Relaxed surfaces of IrPtAlSi3 (R3m)

Miller indices refer to the conventional cell with roughly a = 4.0 Å, c = 19.8 Å. A slab's termination, or an adsorbate's site, needn't be the most stable one. Unless it was free, the lattice is the bulk crystal's, which may come from another functional.

A (0001) slab (2 Al, 2 Ir, 2 Pt and 6 Si atoms), relaxed in r2SCAN with the first 6 atoms held:
12
Lattice="4.045 0 0 -2.0225 3.5031 0 0 0 25.933" pbc="T T F"
Al 2.023 1.168 10.408
Pt 0 2.335 11.339
Si 0 0 12.122
Si 0 2.335 13.811
Ir 0 0 14.55
Si 2.023 1.168 15.441
Si 0 0 7.351
Ir 2.023 1.168 7.962
Si 0 2.335 8.794
Al 0 0 17.062
Pt 2.023 1.168 17.968
Si 0 2.335 18.611

A (01-12) slab (5 Al, 5 Ir, 5 Pt and 15 Si atoms), relaxed in r2SCAN with the first 10 atoms held:
30
Lattice="4.045 0 0 0 7.0493 0 0 0 29.2046" pbc="T T F"
Si 2.023 3.596 12.129
Al 0 7.047 12.103
Si 2.023 1.228 13.773
Si 0 4.747 13.771
Pt 0 0.103 14.615
Ir 2.023 3.519 14.577
Si 0 2.435 15.434
Al 2.023 5.887 15.408
Si 0 0.068 17.078
Si 2.023 3.586 17.076
Si 2.023 3.597 7.243
Si 0 7.006 7.396
Pt 0 2.408 7.937
Ir 2.023 5.845 8.039
Al 2.023 1.184 8.783
Si 0 4.715 8.852
Si 0 2.39 10.404
Si 2.023 5.895 10.457
Pt 2.023 1.277 11.303
Ir 0 4.662 11.288
Ir 0 2.372 17.856
Pt 2.023 5.986 17.942
Si 2.023 1.299 18.684
Al 0 4.716 18.746
Si 0 2.408 20.357
Si 2.023 5.909 20.413
Ir 2.023 1.18 21.064
Pt 0 4.789 21.258
Si 0 0.109 21.803
Al 2.023 3.509 21.919

A (01-15) slab (5 Al, 5 Ir, 5 Pt and 15 Si atoms), relaxed in r2SCAN with the first 12 atoms held:
30
Lattice="4.045 0 0 2.0225 8.8502 0 0 0 26.8428" pbc="T T F"
Si 2.023 5.236 11.105
Ir 4.045 3.796 11.394
Si 2.023 2.471 11.785
Si 4.045 8.51 12.425
Pt 2.023 7.152 12.787
Al 4.045 5.682 13.05
Si 4.045 2.925 13.737
Ir 2.023 1.485 14.027
Si 4.045 0.16 14.417
Si 2.023 6.199 15.058
Pt 4.045 4.841 15.419
Al 2.023 3.371 15.683
Si 2.025 4.277 7.335
Pt 4.046 2.925 7.564
Al 2.022 1.419 7.778
Si 4.043 7.439 8.593
Ir 2.022 6.117 8.829
Si 4.045 4.784 9.169
Si 4.045 1.968 9.777
Pt 2.022 0.631 10.158
Al 2.022 8.022 10.438
Si 2.024 0.63 16.374
Ir 2.024 8.049 16.636
Si 4.046 6.743 16.986
Si 4.046 3.877 17.719
Pt 2.024 2.495 18.058
Al 4.047 1.071 18.324
Si 2.022 7.05 18.872
Ir 4.045 5.785 19.147
Si 2.021 4.461 19.436

A (02-21) slab (6 Al, 6 Ir, 6 Pt and 18 Si atoms), relaxed in r2SCAN with the first 15 atoms held:
36
Lattice="4.045 0 0 -2.0225 13.3536 0 0 0 25.2281" pbc="T T F"
Si 2.023 7.156 10.65
Pt 2.023 9.696 10.873
Si 2.023 12.158 11.089
Si 0 3.747 11.523
Ir 0 6.166 11.735
Al 0 8.666 11.954
Si 2.023 0.326 12.394
Pt 2.023 2.866 12.617
Si 2.023 5.328 12.834
Si 2.023 10.271 13.267
Ir 2.023 12.69 13.48
Al 0 1.836 13.699
Si 0 6.849 14.139
Pt 0 9.389 14.362
Si 0 11.852 14.578
Si -0.001 7.374 7.453
Si 2.021 4.157 8.118
Ir 2.021 6.563 8.293
Al 2.021 9.027 8.52
Pt -0.001 3.182 9.097
Si -0.001 0.697 9.17
Si -0.001 5.616 9.377
Si 0.001 10.633 9.646
Ir 0 13.007 10.034
Al 2.021 2.178 10.2
Si 2.022 3.44 15.009
Ir 2.022 5.858 15.165
Al 2.023 8.304 15.458
Si -0.001 0.051 15.87
Pt 0 2.564 16.108
Si 0 4.994 16.141
Si -0.003 9.92 16.786
Ir -0.001 12.347 16.89
Al 2.022 1.489 17.079
Pt 2.02 9.176 17.749
Si 2.022 11.557 17.787
